Relaxed surfaces of KCu3O4 (P4/mmm)

Miller indices refer to the conventional cell with roughly a = 5.4 Å, c = 4.0 Å. A slab's termination, or an adsorbate's site, needn't be the most stable one. Unless it was free, the lattice is the bulk crystal's, which may come from another functional.

A (001) slab with F added as an adsorbate (Cu24FK8O32, net moment 1 μB), relaxed in r2SCAN with the first 33 atoms held:
65
Lattice="7.6851 0 0 0 7.6851 0 0 0 31.1781" pbc="T T F"
K 3.843 0 6.737
O 1.809 0 8.427
O 5.876 0 8.427
O 3.843 2.033 8.427
O 3.843 5.652 8.427
Cu 0 0 8.5
O 0 1.795 8.529
Cu 1.896 1.947 8.473
Cu 5.789 1.947 8.472
O 2.047 3.843 8.529
Cu 3.843 3.843 8.5
O 5.638 3.843 8.529
Cu 1.896 5.738 8.472
Cu 5.79 5.738 8.473
O 0 5.89 8.529
K 3.843 0 10.44
K 0 3.843 10.409
Cu 0 0 12.385
O 1.806 0 12.379
O 5.879 0 12.379
O 0 1.806 12.39
Cu 1.92 1.923 12.384
Cu 5.765 1.923 12.384
O 3.843 2.036 12.379
O 2.037 3.843 12.39
Cu 3.843 3.843 12.385
O 5.648 3.843 12.39
O 3.843 5.649 12.379
Cu 1.92 5.763 12.384
Cu 5.765 5.763 12.384
O 0 5.88 12.39
K 3.843 0 14.339
K 0 3.843 14.339
O 1.806 0.001 16.309
O 5.881 0 16.261
O 0.002 1.803 16.278
Cu 1.922 1.923 16.272
Cu 5.766 1.922 16.26
O 3.843 2.042 16.259
O 2.039 3.843 16.314
Cu 3.845 3.847 16.29
O 5.65 3.842 16.274
O 3.844 5.652 16.311
Cu 1.922 5.764 16.324
Cu 5.766 5.763 16.311
O 0.002 5.877 16.309
Cu 0 7.682 16.288
K 3.849 0.117 18.258
K 0.002 3.728 18.31
O 5.958 0.052 19.92
Cu 0.07 0.063 20.129
O 5.73 4.065 20.078
O 3.913 5.688 20.05
O 0.03 5.931 20.071
Cu 5.792 5.878 20.08
Cu 3.949 3.88 20.198
O 1.862 0.039 20.257
O 3.899 2.068 20.284
Cu 2.001 5.811 20.252
O 0.124 1.831 20.448
Cu 2.022 1.937 20.43
O 2.13 3.863 20.379
Cu 5.629 1.574 20.973
K 7.588 3.946 22.087
F 5.655 2.49 22.553

A (001) slab with F added as an adsorbate (Cu24FK8O32, net moment 1 μB), relaxed in r2SCAN with the first 33 atoms held:
65
Lattice="7.6851 0 0 0 7.6851 0 0 0 31.1781" pbc="T T F"
K 3.843 0 6.737
O 1.809 0 8.427
O 5.876 0 8.427
O 3.843 2.033 8.427
O 3.843 5.652 8.427
Cu 0 0 8.5
O 0 1.795 8.529
Cu 1.896 1.947 8.473
Cu 5.789 1.947 8.472
O 2.047 3.843 8.529
Cu 3.843 3.843 8.5
O 5.638 3.843 8.529
Cu 1.896 5.738 8.472
Cu 5.79 5.738 8.473
O 0 5.89 8.529
K 3.843 0 10.44
K 0 3.843 10.409
Cu 0 0 12.385
O 1.806 0 12.379
O 5.879 0 12.379
O 0 1.806 12.39
Cu 1.92 1.923 12.384
Cu 5.765 1.923 12.384
O 3.843 2.036 12.379
O 2.037 3.843 12.39
Cu 3.843 3.843 12.385
O 5.648 3.843 12.39
O 3.843 5.649 12.379
Cu 1.92 5.763 12.384
Cu 5.765 5.763 12.384
O 0 5.88 12.39
K 3.843 0 14.339
K 0 3.843 14.339
O 1.803 0 16.288
O 5.877 0 16.284
Cu 7.683 0 16.29
O 7.682 1.805 16.277
Cu 1.918 1.921 16.29
Cu 5.76 1.921 16.272
O 3.839 2.038 16.283
O 2.033 3.843 16.31
Cu 3.839 3.843 16.288
O 5.645 3.842 16.276
O 3.84 5.649 16.287
Cu 1.919 5.765 16.305
Cu 5.76 5.764 16.29
O 7.682 5.879 16.311
K 3.86 0.024 18.26
K 7.652 3.815 18.256
O 1.784 0.004 20.11
O 5.879 0.002 20.142
Cu 7.676 0.006 20.149
O 3.834 2.046 20.134
Cu 3.839 3.842 20.141
O 3.838 5.636 20.104
O 0.022 1.81 20.186
Cu 1.938 1.9 20.213
O 2.031 3.835 20.242
O 5.643 3.871 20.178
Cu 1.933 5.784 20.191
Cu 5.734 5.79 20.214
O 7.668 5.882 20.246
Cu 5.717 1.884 20.577
K 7.672 3.84 22.129
F 5.926 2.099 22.414
